Crystal record: CsKLi2ZrS4 (P2)

CsKLi2ZrS4 was built from Cs2Li2ZrSe4 (C222; itself a constructed crystal) by replacing 50% of the Cs by K in an ordered pattern, then replacing Se by S.

r2SCAN: meta-GGA DFT (our DFT code), gave the structure
HSE06: hybrid DFT (our DFT code), relaxed for itself
PBEsol: plane-wave DFT (our DFT code), relaxed for itself
PET-OMAD-S: machine-learned potential, relaxed for itself

Computing times, on virtual CPUs of a shared AMD EPYC server
Method | k-points | One run
r2SCAN (our DFT code) | 5×4×4 | 83 s on 1 CPU
PBEsol (our DFT code) | 5×4×4 | 43 s on 1 CPU
r2SCAN+SOC (our DFT code) | 5×4×4 | 68 s on 2 CPUs
MS1 (VASP) | 5×4×4 | not given
DD-RSH-CAM (our DFT code) | 3×3×2 | 69 s on 1 CPU
HSE06 (our DFT code) | 3×3×3 | 87 s on 1 CPU
PET-OMAD-S | n/a | under 1 s on 1 CPU
One run is the wall time to compute the 9-atom cell from scratch, at fixed geometry with those k-points, plus any analysis of its bands, orbitals and charges, which differs between methods. One run of DD-RSH-CAM (our DFT code) leaves out the run for its permittivity. Semilocal runs correct the energies, forces and stresses of HSE06 (our DFT code) for a coarse k-mesh, and a single run's time leaves them out.

The formation energy's elemental references include the S8 molecule. The HSE06 k-mesh is coarse, which can put its gap about 0.05 eV off.

The crystal is monoclinic, P2 (No. 3), with a = 6.123 Å, b = 6.079 Å, c = 7.249 Å, β = 111.3°. Its sites are Li 1a (0, 0.992, 0), 1c (1/2, 0.497, 0); S 2e (0.354, 0.227, 0.196), 2e (0.186, 0.764, 0.803); Zr 1c (1/2, 0.997, 0); K 1d (1/2, 0.755, 1/2); Cs 1b (0, 0.277, 1/2).

At 0 K, r2SCAN finds a vibration that is very soft or unstable.

Property | r2SCAN | HSE06 | PBEsol | PET-OMAD-S
Band gap (eV) | 3.41 | 4.05 | 2.93 | n/a
Formation energy (eV/atom) | −1.624 | −1.531 | −1.412 | −1.408
Volume per atom (Å³) | 27.93 | 28.35 | 26.83 | 26.75
Harmonic-mean hole mass (m_e) | 1.35 | 1.31 | 1.25 | n/a
Long-wavelength refractive index | 1.86 | n/a | 1.96 | n/a
Highest TO phonon at Γ (cm⁻¹) | 450 | 444 | 453 | 454

In r2SCAN the gap is nearly direct; the valence edge is mainly S p. The hybrid DD-RSH-CAM in our DFT code disagrees on the band gap, giving 5.21 eV.